Relaxed surfaces of CsLi3Ni10Te2O18 (C2/m)

Miller indices refer to the conventional cell with roughly a = 5.2 Å, b = 9.0 Å, c = 16.9 Å, beta = 91.8°. A slab's termination, or an adsorbate's site, needn't be the most stable one. Unless it was free, the lattice is the bulk crystal's, which may come from another functional.

A (13-3) slab (5 Cs, 15 Li, 50 Ni, 90 O and 10 Te atoms, net moment 21.3 μB), relaxed in r2SCAN+U with the first 65 atoms held:
170
Lattice="8.9929 0 0 3.9115 18.4895 0 0 0 29.1752" pbc="T T F"
O 9.014 2.507 12.437
O 5.979 2.488 12.514
O 2.946 2.558 12.553
Ni 1.46 3.812 12.91
Ni 4.495 3.786 12.851
O 5.913 5.477 12.933
O 11.466 13.417 12.944
Li 7.491 3.643 12.96
O 2.824 5.541 13.077
O 9.071 5.519 13.131
O 5.526 13.491 13.058
O 8.38 13.479 13.084
Ni 4.438 6.897 13.376
Ni 7.429 6.902 13.386
Te 10.442 6.941 13.37
Cs 4.2 10.817 13.399
Ni 3.961 14.736 13.423
Te 6.95 14.692 13.428
Ni 9.963 14.732 13.412
O 2.874 8.142 13.741
O 9.013 8.154 13.714
O 5.575 16.093 13.721
O 8.321 16.115 13.667
Li 9.901 17.99 13.838
O 5.926 8.216 13.855
O 11.48 16.156 13.865
Ni 3.905 17.848 13.947
Ni 6.94 17.822 13.888
O 1.542 0.586 14.245
O 7.502 0.656 14.284
O 4.467 0.637 14.361
Ni 2.986 2.1 14.597
Ni 5.995 2.092 14.579
Li 8.987 2.096 14.588
O 4.515 3.555 14.814
O 1.48 3.536 14.891
O 7.439 3.606 14.93
Ni 8.988 4.834 15.228
Li 2.992 4.691 15.337
Ni 5.953 4.86 15.287
O 1.414 6.525 15.31
O 6.967 14.465 15.32
O 10.019 14.539 15.434
O 4.572 6.567 15.508
O 7.318 6.589 15.454
O 3.881 14.527 15.461
Te 5.943 7.989 15.747
Ni 2.93 7.95 15.763
Ni 8.932 7.945 15.753
Cs 8.693 11.865 15.776
Te 11.444 15.74 15.805
Ni 5.464 15.78 15.789
Ni 8.455 15.784 15.799
O 3.822 17.163 16.044
O 4.513 9.202 16.091
O 7.368 9.19 16.118
O 10.069 17.141 16.098
Li 1.491 0.549 16.215
O 10.42 9.264 16.232
O 6.98 17.204 16.242
Ni 4.487 0.406 16.324
Ni 7.522 0.38 16.265
O 6.036 1.634 16.622
O 3.003 1.704 16.661
O 8.96 1.685 16.738
O 11.483 11.784 7.922
O 5.528 11.695 8.033
O 8.359 11.61 8.129
Ni 10.002 12.712 8.533
Ni 3.913 12.824 8.545
Cs 3.654 9.423 8.628
Te 6.955 12.664 8.717
O 8.264 14.124 8.934
O 5.617 14.141 8.973
O 11.509 14.307 9.171
Ni 6.957 15.748 9.344
Li 9.99 15.959 9.303
Ni 3.937 15.92 9.387
O 5.512 17.018 9.55
O 11.443 17.147 9.645
O 8.394 17.083 9.653
Ni 6.028 0.065 9.939
Ni 3.021 0.084 9.955
Li 8.944 0.13 9.989
O 4.552 1.399 10.091
O 7.486 1.536 10.223
O 1.513 1.42 10.315
Ni 5.946 2.738 10.537
Ni 9.048 2.802 10.49
Li 3.002 2.686 10.569
O 6.939 12.354 10.576
O 3.887 12.489 10.628
O 10.024 12.499 10.598
O 7.358 4.383 10.734
O 1.378 4.382 10.777
O 4.522 4.35 10.866
Te 5.934 5.8 10.937
Ni 5.45 13.707 11.04
Ni 8.467 13.697 11.044
Te 11.447 13.685 11.025
Ni 2.88 5.643 11.058
Ni 8.938 5.668 11.087
Cs 8.636 9.764 11.056
O 4.41 7.011 11.287
O 7.43 7.02 11.349
O 3.851 15.102 11.337
O 10.056 15.077 11.372
O 10.412 7.113 11.461
O 6.991 15.105 11.476
Li 5.409 16.981 11.514
Ni 8.426 16.827 11.616
Ni 11.446 16.806 11.598
O 9.958 18.048 11.921
O 6.917 18.106 11.941
O 3.907 18.118 12.014
Ni 1.51 1.075 12.235
Li 4.493 1.097 12.206
Ni 7.498 1.094 12.243
Ni 1.487 3.09 16.932
Ni 7.472 3.107 16.933
Li 4.49 3.078 16.976
O 5.98 4.566 17.229
O 8.983 4.554 17.158
O 2.936 4.627 17.252
Ni 4.468 5.843 17.557
Ni 1.447 5.862 17.578
Li 7.486 5.686 17.661
O 5.902 7.569 17.695
O 11.475 15.587 17.711
O 2.84 7.594 17.796
O 9.047 7.562 17.834
O 5.458 15.667 17.83
O 8.478 15.688 17.865
Ni 4.432 8.977 18.135
Ni 7.443 8.964 18.14
Ni 3.954 17.016 18.088
Ni 10.01 17.024 18.124
Te 10.441 8.976 18.155
Te 6.964 16.872 18.226
O 8.366 18.332 18.319
O 5.539 18.296 18.448
O 11.511 18.31 18.386
Ni 3.039 1.433 18.64
Li 5.992 1.459 18.605
O 2.868 10.149 18.631
O 9.016 10.158 18.588
O 5.948 10.302 18.636
Cs 4.064 13.063 18.562
Ni 8.936 1.368 18.685
O 7.471 2.761 18.833
O 1.498 2.646 18.948
O 4.434 2.781 19.077
Li 9.034 4.045 19.185
Ni 2.955 4.104 19.232
Ni 5.959 4.083 19.214
O 1.446 5.514 19.527
O 4.497 5.574 19.517
O 7.384 5.629 19.618
Ni 8.951 6.737 19.791
Ni 5.94 6.895 19.826
Li 2.904 6.679 19.88
O 10.387 8.327 20.009
O 7.291 8.488 20.181
O 4.634 8.501 20.251
Te 5.948 9.969 20.489
Ni 8.951 9.828 20.644
Ni 2.944 9.815 20.662
O 4.514 10.973 21.093
O 7.363 10.881 21.236
O 10.45 10.542 21.453

A (13-2) slab (5 Cs, 15 Li, 50 Ni, 90 O and 10 Te atoms, net moment 18.6 μB), relaxed in r2SCAN+U:
170
Lattice="8.9929 0 0 -0.5822 17.6027 0 0 0 31.5598" pbc="T T F"
O 6.876 11.42 8.035
O 0.974 11.061 8.228
O 3.814 10.942 8.373
Ni 5.39 12.059 8.9
Ni 8.373 12.052 8.911
Te 2.384 11.891 9.074
O 1.051 13.324 9.547
O 3.704 13.312 9.472
O 6.939 13.478 9.716
Ni 2.41 14.845 10.11
Ni 8.401 15.001 10.141
Li 5.453 15.057 10.078
O 0.97 16.081 10.464
O 3.864 16.099 10.583
O 6.912 16.167 10.569
Cs 4.198 8.777 10.754
O 2.387 11.34 10.878
O 5.468 11.507 10.88
O 8.318 11.498 10.902
Ni 2.426 17.527 11.047
Ni 5.422 17.506 11.023
Li 8.36 17.534 11.086
O 4.539 1.205 11.308
O 7.479 1.29 11.478
Ni 0.902 12.623 11.541
Ni 3.904 12.621 11.536
Te 6.893 12.623 11.479
O 1.511 1.18 11.608
Ni 0.024 2.547 11.858
Li 3.04 2.453 11.903
Ni 5.948 2.482 11.885
O 5.498 13.938 12.023
O 8.298 13.966 11.982
O 2.434 13.948 12.156
O 1.408 4.049 12.257
O 4.545 4.011 12.292
O 7.416 4.011 12.272
Te 5.977 5.512 12.268
Li 0.882 15.74 12.421
Ni 3.887 15.61 12.506
Ni 6.907 15.591 12.475
Ni 2.933 5.279 12.635
Ni -0.038 5.314 12.667
O 4.444 6.621 12.94
O 5.42 16.786 12.942
O 7.454 6.631 12.998
O 8.372 16.822 13.026
O 2.354 16.854 12.991
O 1.458 6.696 13.152
Cs 8.649 9.387 13.152
O 6.917 12.092 13.313
Ni 1.521 0.627 13.398
Ni 7.497 0.649 13.414
Li 4.493 0.671 13.394
O 0.987 12.148 13.518
O 3.836 12.154 13.517
O 0.112 1.94 13.768
O 6.017 2.004 13.839
O 2.986 2.052 13.869
Ni 5.426 13.341 14.036
Te 2.405 13.293 14.073
Ni 8.412 13.324 14.052
Ni 1.499 3.325 14.222
Ni 4.544 3.334 14.209
Li 7.415 3.27 14.208
O 5.938 4.989 14.412
O 3.775 14.676 14.441
O 1.044 14.648 14.505
O 6.95 14.679 14.612
O 0.096 4.97 14.729
O 2.855 4.994 14.685
Ni 4.492 6.34 14.931
Ni 2.43 16.312 14.932
Ni 8.379 16.356 14.93
Li 5.39 16.513 14.887
Ni 7.427 6.324 14.966
Te 1.487 6.38 15.028
O 1.522 0 15.23
O 7.486 0.027 15.363
O 3.854 17.601 15.431
O 0.056 7.544 15.501
O 2.91 7.537 15.524
O 5.958 7.638 15.646
Li -0.006 1.435 15.78
Ni 5.975 1.414 15.771
Ni 3.007 1.455 15.789
Cs 4.2 10.236 15.78
O 2.441 12.835 15.914
O 5.489 12.935 16.036
O 4.546 2.872 16.129
O 8.344 12.929 16.058
O 1.495 2.843 16.197
O 7.46 2.87 16.33
Te 6.912 14.093 16.531
Ni 0.021 4.117 16.63
Ni 5.97 4.161 16.627
Ni 0.973 14.149 16.594
Ni 3.908 14.133 16.629
Li 3.009 3.959 16.673
O 8.304 15.503 16.831
O 1.449 5.794 16.947
O 5.544 15.479 16.874
O 4.624 5.796 17.119
O 7.355 5.825 17.055
O 2.461 15.484 17.148
Ni 6.901 17.147 17.337
Ni 3.855 17.138 17.351
Li 0.984 17.202 17.352
Ni -0.013 7.149 17.507
Ni 2.974 7.132 17.523
Te 5.994 7.179 17.487
O 5.996 0.818 17.691
O 2.965 0.865 17.721
O 8.869 0.93 17.792
O 4.563 8.319 18.043
O 7.413 8.325 18.042
Ni 1.485 2.221 18.146
Li 4.489 2.199 18.165
Ni 7.461 2.243 18.162
O 1.482 8.38 18.246
Cs -0.249 11.085 18.408
O 6.942 13.777 18.408
O 0.028 3.65 18.534
O 6.045 3.619 18.569
O 2.979 3.687 18.618
O 0.946 13.841 18.562
O 3.955 13.851 18.62
Ni 5.467 15.193 18.925
Ni 8.437 15.158 18.893
Li 7.518 4.732 19.139
Ni 1.492 4.881 19.085
Ni 4.513 4.862 19.054
Te 2.423 14.96 19.291
O 6.991 16.423 19.303
O 0.983 16.461 19.288
O 3.854 16.461 19.268
O 5.966 6.525 19.404
O 2.901 6.535 19.536
O 0.102 6.507 19.578
Ni 8.957 0.323 19.701
Ni 3.034 0.388 19.675
Li 5.942 0.417 19.657
O 7.471 1.69 19.952
Ni 7.497 7.849 20.019
Ni 4.495 7.852 20.024
O 1.502 1.58 20.082
Te 1.506 7.849 20.081
O 4.442 1.665 20.252
Li 0.04 2.938 20.473
Ni 5.974 2.945 20.513
Ni 2.977 2.967 20.537
O 0.082 8.974 20.658
O 2.932 8.966 20.679
O 6.012 9.133 20.681
Cs 4.201 11.696 20.806
O 1.487 4.306 20.991
O 4.536 4.374 20.977
O 7.429 4.392 21.095
Ni -0.001 5.471 21.418
Ni 5.99 5.628 21.45
Li 2.947 5.415 21.482
O 1.461 6.995 21.843
O 7.349 7.149 22.013
O 4.695 7.161 22.088
Te 6.015 8.582 22.486
Ni 0.026 8.421 22.649
Ni 3.009 8.414 22.659
O 4.585 9.53 23.187
O 7.426 9.411 23.332
O 1.524 9.052 23.524

A (111) slab (3 Cs, 9 Li, 30 Ni, 54 O and 6 Te atoms, net moment 11.6 μB), relaxed in r2SCAN+U with the first 42 atoms held:
102
Lattice="5.1953 0 0 2.2698 17.6623 0 0 0 30.0891" pbc="T T F"
Ni 0.842 5.124 12.548
O 3.201 11.572 12.497
Li 0 0 12.637
Ni 6.623 12.539 12.726
O 4.264 6.09 12.777
O 3.393 1.184 13.018
O 4.858 13.581 13.153
Ni 1.69 2.151 13.285
Li 3.133 15.247 13.476
O 5.244 3.538 13.786
O 6.541 16.027 13.762
O 5.663 11.137 13.874
Ni 3.426 4.691 13.99
Te 4.023 12.072 14.135
Ni 4.856 17.23 14.078
O 0.857 0.718 14.404
O 1.645 5.639 14.356
O 2.416 13.176 14.502
Ni 4.351 1.731 14.685
Cs 5.029 8.185 14.791
Ni 5.707 14.639 14.896
O 2.447 3.194 15.079
O 3.217 10.731 15.225
O 4.006 15.652 15.177
Te 0.839 4.299 15.446
Ni 2.276 16.803 15.503
Ni 6.632 11.68 15.591
O 4.395 5.234 15.707
O 3.517 0.344 15.82
O 4.814 12.832 15.795
Li 1.73 1.124 16.105
Ni 3.172 14.219 16.296
O 5.2 2.79 16.428
O 6.664 15.187 16.563
O 5.794 10.28 16.804
Ni 3.434 3.832 16.855
Li 4.863 16.371 16.944
Ni 4.021 11.247 17.033
O 1.661 4.799 17.084
O 3.061 17.555 17.325
O 2.255 12.289 17.46
Ni 4.283 0.86 17.592
O 5.628 12.891 8.192
Ni 3.961 13.756 8.546
O 2.327 14.812 8.911
Li 5.465 16.456 9.354
O 2.5 4.762 9.596
O 2.998 12.359 9.555
O 3.862 17.361 9.619
Te 6.563 13.357 9.746
Ni 0.858 5.821 9.834
Ni 5.214 0.783 10.018
O 4.396 6.843 9.99
O 3.57 1.813 10.195
O 4.969 14.521 10.184
Cs 2.664 9.469 10.372
Ni 2.084 2.995 10.461
Ni 3.084 15.854 10.587
O 5.07 4.44 10.876
O 5.771 12.049 10.92
O 6.583 16.878 10.88
Te 3.487 5.582 11.067
Ni 2.616 0.396 11.223
Ni 3.993 12.97 11.273
O 1.865 6.581 11.377
O 0.991 1.708 11.489
O 2.171 14.079 11.493
Li 4.422 2.554 11.738
Ni 5.752 15.457 12.009
O 2.617 4.08 12.164
O 4.062 16.461 12.298
Li 5.732 13.947 17.711
O 3.967 14.777 18.049
O 2.629 2.264 18.146
O 3.018 9.802 18.243
Ni 0.817 3.404 18.291
Ni 2.29 15.934 18.315
Te 1.389 10.768 18.488
O 4.233 4.319 18.696
O 5.758 17.105 18.694
O 5 11.964 18.787
Ni 1.776 0.482 18.934
Cs 2.263 6.896 19.087
Ni 3.139 13.326 19.155
O 4.992 1.846 19.462
O 6.673 14.39 19.454
O 5.643 9.524 19.562
Te 3.422 3.017 19.84
Ni 3.976 10.529 19.823
Ni 4.966 15.51 19.8
O 1.789 3.992 20.043
O 2.225 11.619 20.049
O 3.322 16.779 20.182
Li 6.796 17.516 20.273
Ni 5.715 13.003 20.408
O 2.367 1.561 20.753
O 4.128 13.915 20.755
Li 2.406 15.253 21.027
Ni 0.77 2.666 21.07
O 4.289 3.475 21.436
O 5.972 16.324 21.486
Ni 4.567 17.404 21.533

A (11-1) slab (3 Cs, 9 Li, 30 Ni, 54 O and 6 Te atoms, net moment 11.6 μB), relaxed in r2SCAN+U with the first 59 atoms held:
102
Lattice="5.1953 0 0 2.2601 17.3661 0 0 0 32.1297" pbc="T T F"
Ni 5.202 0.675 12.409
O 3.191 12.008 12.393
O 4.238 6.764 12.57
Ni 0.823 5.759 12.722
O 3.996 16.881 12.697
Ni 5.697 15.862 12.955
O 2.641 4.657 13.117
O 2.406 14.396 13.339
Ni 4.283 3.204 13.37
O 0.791 2.232 13.618
Te 4.014 13.255 13.568
O 5.654 12.313 13.805
Li 2.593 1.015 13.875
O 1.792 7.083 13.944
O 6.655 17.164 14.131
Te 3.432 6.141 14.181
O 5.039 5 14.411
Ni 3.163 16.191 14.379
O 4.805 14.739 14.632
Ni 1.748 3.534 14.794
Ni 6.622 13.636 15.027
O 3.45 2.515 15.053
O 3.208 12.631 15.179
Ni 5.179 1.354 15.34
O 4.254 7.387 15.356
Ni 6.027 6.434 15.636
O 1.669 0.153 15.662
O 2.598 5.318 15.783
Li 5.716 16.7 15.801
Cs 5.019 10.205 16.065
Li 4.322 3.711 16.329
O 2.246 15.093 16.347
O 0.915 2.892 16.467
Ni 4.011 13.976 16.494
Ni 2.599 1.69 16.789
O 5.784 13.023 16.774
O 1.635 7.779 16.951
O 4.329 0.529 17.077
Ni 3.416 6.774 17.103
Ni 3.095 16.876 17.336
O 5.234 5.672 17.497
O 4.999 15.411 17.719
Ni 1.681 4.219 17.751
Te 6.606 14.27 17.949
O 3.384 3.247 17.999
O 3.051 13.328 18.185
Li 5.186 2.03 18.255
O 4.385 8.097 18.325
O 1.792 0.813 18.511
Te 6.025 7.156 18.562
O 2.437 6.015 18.791
Ni 5.755 17.206 18.759
O 2.202 15.754 19.013
Ni 4.341 4.549 19.175
O 0.847 3.53 19.433
Ni 4.02 14.651 19.407
O 5.801 13.646 19.559
Ni 2.577 2.369 19.721
O 1.652 8.402 19.736
O 1.851 5.622 8.169
Ni 3.525 4.712 8.453
O 5.265 3.588 8.826
Ni 1.75 2.262 9.182
O 3.308 1.231 9.366
O 4.476 6.07 9.512
Te 0.918 5.135 9.718
Li 4.749 0.143 9.79
O 2.515 3.924 10.061
Ni 4.352 2.596 10.435
O 0.826 1.411 10.632
O 1.72 6.346 10.962
Ni 2.634 0.405 11.091
Ni 3.493 5.42 11.252
O 6.564 16.562 11.31
O 5.262 4.319 11.391
Cs 2.451 9.14 11.778
Li 2.963 15.604 11.755
Li 1.709 2.788 12.013
O 3.504 1.906 12.103
O 4.948 14.098 12.067
Ni 6.623 12.981 12.254
Ni 3.407 7.41 19.873
O 4.265 1.144 19.99
Li 0.848 0.294 20.14
O 5.074 6.338 20.055
Li 1.888 4.641 20.588
O 3.52 3.822 20.75
Cs 2.095 11.347 20.721
O 4.801 16.064 20.702
Ni 6.567 15.012 20.882
Ni 5.085 2.644 21.102
O 3.146 14.058 21.158
O 1.675 1.534 21.343
Ni 3.403 0.588 21.716
O 2.364 16.472 22.05
Te 3.957 15.295 22.393
O 5.597 14.345 22.606
O 4.517 1.787 22.779
Ni 0.889 0.825 22.93
O 4.825 16.815 23.289
Ni 6.551 15.727 23.64
O 3.016 14.789 23.935

A (101) slab (5 Cs, 15 Li, 50 Ni, 90 O and 10 Te atoms, net moment 22 μB), relaxed in r2SCAN+U with the first 58 atoms held:
170
Lattice="9.0012 0 0 0 17.9029 0 0 0 28.4783" pbc="T T F"
O 1.573 0.235 12.21
O 7.428 0.235 12.21
O 4.501 0.28 12.227
Ni 1.507 6.615 12.506
Ni 7.494 6.615 12.506
Te 4.501 6.651 12.533
Ni 3.038 16.906 12.704
Ni 5.964 16.906 12.704
Li 0 17.077 12.742
O 3.091 5.298 12.884
O 5.91 5.298 12.884
O 4.501 15.269 12.931
O 0 5.181 13.095
O 1.409 15.151 13.142
O 7.592 15.151 13.142
Li 4.501 3.373 13.284
Ni 1.463 3.544 13.322
Ni 7.538 3.544 13.322
Te 0 13.799 13.493
Ni 2.994 13.835 13.52
Ni 6.008 13.835 13.52
O 0 2.267 13.799
O 2.927 2.311 13.816
O 6.074 2.311 13.816
O 1.412 12.608 13.964
O 7.59 12.608 13.964
O 4.501 12.591 14.079
Ni 1.489 0.849 14.239
Li 4.501 0.849 14.239
Ni 7.512 0.849 14.239
Cs 0 9.8 14.239
O 4.501 7.01 14.399
O 1.412 6.993 14.514
O 7.59 6.993 14.514
O 0 17.334 14.679
O 2.927 17.289 14.662
O 6.074 17.289 14.662
Te 0 5.802 14.985
Ni 2.994 5.766 14.959
Ni 6.008 5.766 14.959
Ni 1.463 16.057 15.156
Ni 7.538 16.057 15.156
Li 4.501 16.228 15.194
O 1.409 4.45 15.336
O 7.592 4.45 15.336
O 0 14.42 15.383
O 4.501 4.332 15.547
O 3.091 14.302 15.595
O 5.91 14.302 15.595
Li 0 2.524 15.736
Ni 3.038 2.695 15.774
Ni 5.964 2.695 15.774
Te 4.501 12.95 15.945
Ni 1.507 12.986 15.972
Ni 7.494 12.986 15.972
O 4.501 1.418 16.251
O 1.573 1.462 16.268
O 7.428 1.462 16.268
O 0 6.511 8.316
Te 0 15.594 8.381
O 1.53 16.903 8.393
O 7.472 16.903 8.393
Li 4.501 4.708 8.559
Ni 1.393 5.144 8.707
Ni 7.608 5.144 8.707
Ni 2.878 15.6 8.753
Ni 6.123 15.6 8.753
O 0 3.811 9.008
O 2.876 3.975 8.964
O 6.125 3.975 8.964
O 1.433 14.321 9.046
O 7.569 14.321 9.046
O 4.501 14.533 9.086
Cs 0 11.481 9.231
O 4.501 8.352 9.31
Li 4.501 2.365 9.544
Ni 1.503 2.483 9.484
Ni 7.499 2.483 9.484
O 1.419 8.701 9.592
O 7.582 8.701 9.592
O 2.929 1.129 9.912
O 6.073 1.129 9.912
O 0 1.176 9.881
Te 0 7.545 9.973
Ni 2.992 7.596 10.054
Ni 6.009 7.596 10.054
Ni 1.461 17.753 10.21
Ni 7.54 17.753 10.21
Li 4.501 0.048 10.343
O 0 16.112 10.402
O 1.496 6.165 10.455
O 7.505 6.165 10.455
O 4.501 5.968 10.664
O 3.104 16.053 10.728
O 5.897 16.053 10.728
Ni 3.041 4.428 10.922
Ni 5.96 4.428 10.922
Li 0 4.198 10.975
Ni 1.461 14.698 11.019
Te 4.501 14.675 11.033
Ni 7.541 14.698 11.019
O 4.501 3.107 11.384
O 1.586 3.166 11.405
O 7.415 3.166 11.405
Cs 4.501 10.639 11.522
O 3.092 13.484 11.467
O 5.909 13.484 11.467
O 0 13.43 11.625
Li 0 1.63 11.841
Ni 3.009 1.691 11.828
Ni 5.993 1.691 11.828
O 0 7.803 11.896
O 3.097 7.847 12.062
O 5.904 7.847 12.062
O 3.097 11.754 16.416
O 5.904 11.754 16.416
Li 0 0.067 16.637
O 0 11.798 16.582
Ni 3.009 0.007 16.65
Ni 5.993 0.007 16.65
O 0 6.17 16.853
O 3.092 6.117 17.011
O 5.909 6.117 17.011
Cs 4.501 8.962 16.956
O 1.586 16.435 17.073
O 7.415 16.435 17.073
O 4.501 16.493 17.094
Te 4.501 4.926 17.445
Ni 1.461 4.902 17.459
Ni 7.541 4.902 17.459
Li 0 15.403 17.504
Ni 3.041 15.173 17.556
Ni 5.96 15.173 17.556
O 3.104 3.548 17.75
O 5.897 3.548 17.75
O 4.501 13.633 17.814
O 1.496 13.436 18.023
O 7.505 13.436 18.023
Li 4.501 1.65 18.135
O 0 3.489 18.076
Ni 1.461 1.848 18.268
Ni 7.54 1.848 18.268
Ni 2.992 12.005 18.424
Ni 6.009 12.005 18.424
Te 0 12.056 18.505
O 0 0.522 18.597
O 2.929 0.569 18.566
O 6.073 0.569 18.566
O 1.419 10.9 18.886
O 7.582 10.9 18.886
Li 4.501 17.235 18.934
Ni 1.503 17.118 18.994
Ni 7.499 17.118 18.994
Cs 0 8.12 19.247
O 4.501 11.249 19.168
O 4.501 5.067 19.392
O 1.433 5.28 19.433
O 7.569 5.28 19.433
O 2.876 15.626 19.515
O 6.125 15.626 19.515
O 0 15.79 19.47
Ni 2.878 4 19.725
Ni 6.123 4 19.725
Ni 1.393 14.457 19.772
Ni 7.608 14.457 19.772
Li 4.501 14.892 19.919
O 1.53 2.698 20.085
O 7.472 2.698 20.085
Te 0 4.007 20.097
O 0 13.09 20.162

A (110) slab (3 Cs, 9 Li, 30 Ni, 54 O and 6 Te atoms, net moment 10.5 μB), relaxed in r2SCAN+U with the first 46 atoms held:
102
Lattice="5.1953 0 0 -0.3327 16.9278 0 0 0 29.7941" pbc="T T F"
O 0.615 10.883 12.456
O 2.212 13.06 12.473
Ni 4.03 11.894 12.569
Ni 0.57 14.529 12.604
O 4.062 15.533 12.616
Cs 2.426 8.311 12.684
Li 2.26 16.775 12.684
O 0.791 1.089 12.751
Ni 4.283 2.092 12.763
Ni 0.823 4.728 12.798
O 2.641 3.561 12.894
O 4.238 5.738 12.912
O 3.191 10.849 14.098
Ni 1.419 11.842 14.074
Li 3.123 14.652 14.109
O 3.45 0.991 14.21
Ni 1.748 2.042 14.224
O 5.039 3.557 14.233
O 4.848 12.959 14.221
O 1.336 15.479 14.187
Ni 4.846 16.723 14.187
Te 3.432 4.719 14.306
O 1.792 5.69 14.321
O 0.458 10.778 15.54
O 2.598 3.509 15.64
Te 4.014 11.749 15.555
O 2.406 12.911 15.629
Ni 0.502 14.426 15.638
O 0.915 0.989 15.674
O 3.996 15.477 15.652
Ni 2.267 16.673 15.674
Li 4.322 1.816 15.752
Ni 0.832 4.626 15.788
O 4.254 5.619 15.764
O 3.208 10.73 16.95
O 4.805 12.907 16.967
Ni 1.427 11.74 17.063
Ni 3.163 14.376 17.098
O 1.459 15.379 17.11
O 3.384 0.935 17.245
Cs 5.019 8.157 17.178
Li 4.853 16.621 17.178
Ni 1.681 1.939 17.257
Ni 3.416 4.574 17.292
O 0.039 3.408 17.388
O 1.635 5.585 17.406
Ni 3.563 4.851 8.319
O 3.304 1.209 8.382
O 1.839 5.81 8.397
Li 4.748 0.064 8.544
Ni 1.752 2.26 8.482
O 0.101 3.611 8.462
Cs 0.204 8.324 8.523
O 0.456 11.031 9.603
O 0.814 1.055 9.665
Te 0.93 4.843 9.746
Ni 3.98 12.008 9.726
O 3.953 15.669 9.745
Ni 4.339 2.265 9.767
O 2.459 3.585 9.838
O 4.507 5.86 9.768
O 2.324 13.078 9.787
Ni 2.291 16.908 9.838
Li 0.344 14.672 9.911
O 3.024 10.856 11.014
Te 1.405 11.889 11.013
O 0.028 3.673 11.148
O -0.186 13.109 11.109
Ni 3.095 14.549 11.132
O 1.402 15.623 11.128
O 3.503 1.154 11.21
O 1.708 5.751 11.238
Ni 4.854 16.828 11.225
Li 1.72 2.061 11.332
Ni 3.485 4.789 11.284
Li 0.525 14.44 18.524
O 0.542 10.763 18.63
Ni 3.957 11.712 18.583
O 3.951 15.335 18.608
Ni 4.369 1.961 18.721
O 2.444 3.347 18.741
O 2.199 12.82 18.683
Ni 2.271 16.583 18.652
O 0.869 0.845 18.772
O 4.412 5.595 18.787
Te 0.849 4.592 18.873
O 3.607 0.739 20.027
O 1.311 15.401 20.016
Ni 4.819 16.518 20.028
Li 1.99 1.698 20.086
O 5.086 3.402 20.061
Ni 3.454 4.525 20.135
O 2.988 10.693 20.115
Te 1.346 11.645 20.127
O 4.94 12.883 20.099
Ni 3.075 14.368 20.114
O 1.784 5.43 20.256
O 2.21 12.931 21.368
Ni 0.557 14.287 21.375
O 4.202 15.343 21.393
O 0.419 10.812 21.526
Ni 3.942 11.748 21.453

A (112) slab (3 Cs, 9 Li, 30 Ni, 54 O and 6 Te atoms, net moment 11.9 μB), relaxed in r2SCAN+U with the first 56 atoms held:
102
Lattice="5.1953 0 0 -0.323 19.4371 0 0 0 31.0935" pbc="T T F"
Ni 4.031 14.421 12.542
Ni 3.182 17.483 12.481
O 4.248 7.332 12.602
O 5.049 4.788 12.766
O 0.924 1.844 12.856
O 1.479 18.367 12.956
O 2.265 15.343 13.189
Li 4.332 2.541 13.307
O 3.07 12.799 13.35
Te 3.442 5.784 13.368
Li 0 0 13.59
Cs 2.436 9.719 13.59
O 1.802 6.638 13.83
Te 1.43 13.653 13.812
Li 0.54 16.896 13.873
O 2.607 4.094 13.991
O 3.393 1.07 14.224
O 3.948 17.593 14.324
O -0.177 14.649 14.414
Ni 0.842 5.016 14.638
O 0.625 12.105 14.577
Ni 1.69 1.954 14.699
Ni 2.263 18.696 14.899
O 4.264 5.908 15.076
Ni 4.039 12.948 15.145
Ni 3.114 15.989 15.123
O 0.857 0.309 15.472
O 0.048 3.196 15.494
O 2.221 14.027 15.599
O 1.413 16.914 15.621
Ni 3.426 4.275 15.949
Ni 4.351 1.235 15.971
O 3.201 11.315 16.017
Ni 4.879 17.964 16.194
Ni 0.579 15.269 16.395
O 1.645 5.118 16.516
Ni 1.428 12.207 16.455
O 2.447 2.574 16.679
O 3.194 19.067 16.769
O 4.072 16.153 16.87
O 4.858 13.129 17.102
Li 1.73 0.327 17.221
Te 0.839 3.57 17.282
O 0.468 10.586 17.264
Cs 5.029 7.505 17.504
Li 2.27 17.223 17.504
O 4.395 4.424 17.744
Te 4.023 11.44 17.726
Li 3.133 14.682 17.786
O 0.005 1.881 17.905
O 0.468 18.293 18.138
O 1.346 15.379 18.238
O 2.416 12.436 18.328
O 3.217 9.891 18.491
Ni 3.434 2.802 18.552
Ni 3.96 19.177 18.612
O 3.036 15.724 8.203
Ni 1.377 16.537 8.737
O -0.263 17.478 9.296
O 0.402 14.939 9.404
Cs 4.903 12.234 9.63
Te 3.972 15.903 9.822
Li 2.941 19.072 10.09
O 0.658 3.304 10.378
O 1.65 0.356 10.515
O 2.382 16.892 10.494
O 3.184 14.327 10.664
Ni 4.287 4.062 10.941
Ni 0.101 1.482 11.031
Ni 1.405 15.168 11.229
Ni 0.499 18.195 11.185
O 3.492 2.475 11.609
O 2.564 5.38 11.646
O 4.782 16.173 11.668
O 3.999 19.121 11.667
Ni 1.776 3.413 11.97
Ni 0.822 6.374 12.138
O 0.608 13.484 12.102
Ni 2.599 0.737 12.272
Ni 4.865 16.541 18.799
Ni 1.461 10.78 18.942
O 1.674 3.704 18.967
Ni 0.514 13.76 19.008
O 2.702 0.962 19.4
O 4.888 11.877 19.439
O 3.123 17.492 19.409
O 4.039 14.717 19.622
Ni 0.893 2.081 19.872
Ni 1.431 18.529 19.935
Ni 2.215 15.827 20.001
Ni 3.11 13.143 20.14
O 4.305 2.829 20.4
O 5.112 0.26 20.561
O 0.563 16.832 20.616
O 1.551 14.001 20.694
Li 4.144 17.881 20.984
Li 0.107 15.14 21.134
Te 3.511 1.34 21.27
O 1.873 2.208 21.679
O 2.263 19.109 21.736
Ni 0.929 0.637 22.34
O 4.451 1.351 22.889
